Relaxed surfaces of Li2BiSbK4 (Pmma)

Miller indices refer to the conventional cell with roughly a = 6.1 Å, b = 10.3 Å, c = 8.4 Å. A slab's termination, or an adsorbate's site, needn't be the most stable one. Unless it was free, the lattice is the bulk crystal's, which may come from another functional.

A (010) slab (2 Bi, 8 K, 4 Li and 2 Sb atoms), relaxed in r2SCAN+rVV10 with the first 4 atoms held:
16
Lattice="6.1373 0 0 0 8.4159 0 0 0 24.2105" pbc="T T F"
K 1.534 1.118 11.233
K 4.603 7.298 11.233
K 4.603 3.057 12.887
K 1.534 5.359 12.887
K 1.534 1.227 7.766
K 4.603 7.189 7.766
Li 0 4.208 9.291
Li 3.069 4.208 9.291
Sb 4.603 2.032 9.398
Sb 1.534 6.384 9.398
Bi 1.534 2.218 14.762
Bi 4.603 6.198 14.762
Li 0 0 14.869
Li 3.069 0 14.869
K 4.603 2.944 16.456
K 1.534 5.471 16.456

A (011) slab (4 Bi, 16 K, 8 Li and 4 Sb atoms), relaxed in r2SCAN+rVV10:
32
Lattice="6.1373 0 0 0 13.3038 0 0 0 28.1437" pbc="T T F"
K 4.603 8.346 7.497
K 4.603 1.81 7.584
Bi 4.603 11.801 8.853
Sb 4.603 5.218 8.983
K 1.534 3.696 9.463
K 1.534 10.223 9.485
Li 3.073 6.685 10.617
Li 6.133 6.685 10.617
Li 0.001 13.292 10.551
Li 3.068 13.292 10.551
K 4.603 3.35 12.033
K 4.603 9.992 12.053
Bi 1.534 1.352 12.347
Sb 1.534 7.991 12.371
K 1.534 4.749 13.901
K 1.534 11.338 13.889
K 4.603 0.575 14.243
K 4.603 7.29 14.255
Bi 4.603 3.972 15.797
Sb 4.603 10.636 15.773
K 1.534 1.974 16.111
K 1.534 8.636 16.09
Li 0.004 11.943 17.526
Li 3.064 11.943 17.526
Li 3.069 5.335 17.593
Li 6.137 5.335 17.593
K 4.603 1.627 18.681
K 4.603 8.404 18.659
Sb 1.534 0.106 19.161
Bi 1.534 6.826 19.291
K 1.534 3.514 20.559
K 1.534 10.281 20.647

A (102) slab (6 Bi, 24 K, 12 Li and 6 Sb atoms), relaxed in r2SCAN+rVV10 with the first 18 atoms held:
48
Lattice="10.3036 0 0 0 14.8827 0 0 0 25.9716" pbc="T T F"
Li 0 5.062 11.251
Li 5.152 12.503 11.251
Sb 5.152 2.622 12.096
Bi 0 10.088 12.06
K 1.772 2.068 12.904
K 8.532 2.068 12.904
K 3.425 9.491 12.931
K 6.879 9.491 12.931
Li 5.152 0.151 12.986
K 3.425 5.695 13.041
K 6.879 5.695 13.041
Li 0 7.593 12.986
K 1.772 13.118 13.067
K 8.532 13.118 13.067
Bi 0 5.098 13.911
Sb 5.152 12.564 13.876
Li 5.152 2.682 14.721
Li 0 10.124 14.721
Li 0 1.983 7.8
Bi 0 4.824 8.552
Sb 5.152 12.516 8.672
Li 5.152 9.9 9.263
K 1.848 11.978 9.29
K 8.456 11.978 9.29
K 3.367 0.529 9.447
K 6.936 0.529 9.447
K 3.386 4.543 9.439
K 6.918 4.543 9.439
K 1.898 7.944 9.437
K 8.406 7.944 9.437
Bi 0 0.052 10.085
Li 0 2.667 10.145
Sb 5.152 7.464 10.439
Bi 0 0.303 15.554
Li 5.152 5.085 15.768
Sb 5.152 7.651 15.863
K 1.827 7.192 16.516
K 8.477 7.192 16.516
K 3.304 14.701 16.528
K 6.999 14.701 16.528
K 1.796 3.211 16.62
K 8.508 3.211 16.62
K 3.34 10.63 16.589
K 6.964 10.63 16.589
Li 0 12.731 16.775
Sb 5.152 2.978 17.328
Bi 0 10.078 17.385
Li 5.152 5.743 18.084

A (010) slab (4 Bi, 16 K, 8 Li and 4 Sb atoms), relaxed in r2SCAN+rVV10 with the first 20 atoms held:
32
Lattice="6.1373 0 0 0 8.4159 0 0 0 34.5141" pbc="T T F"
K 1.534 1.118 11.233
K 4.603 7.298 11.233
K 4.603 3.057 12.887
K 1.534 5.359 12.887
Li 0 0 14.659
Li 3.069 0 14.659
Bi 1.534 2.174 14.659
Bi 4.603 6.242 14.659
K 4.603 3.057 16.43
K 1.534 5.359 16.43
K 1.534 1.118 18.084
K 4.603 7.298 18.084
Sb 4.603 2.077 19.81
Li 0 4.208 19.81
Li 3.069 4.208 19.81
Sb 1.534 6.339 19.81
K 1.534 1.118 21.537
K 4.603 7.298 21.537
K 4.603 3.057 23.19
K 1.534 5.359 23.19
K 1.534 1.227 7.766
K 4.603 7.189 7.766
Li 0 4.208 9.291
Li 3.069 4.208 9.291
Sb 4.603 2.032 9.398
Sb 1.534 6.384 9.398
Bi 1.534 2.218 25.065
Bi 4.603 6.198 25.065
Li 0 0 25.172
Li 3.069 0 25.172
K 4.603 2.944 26.76
K 1.534 5.471 26.76
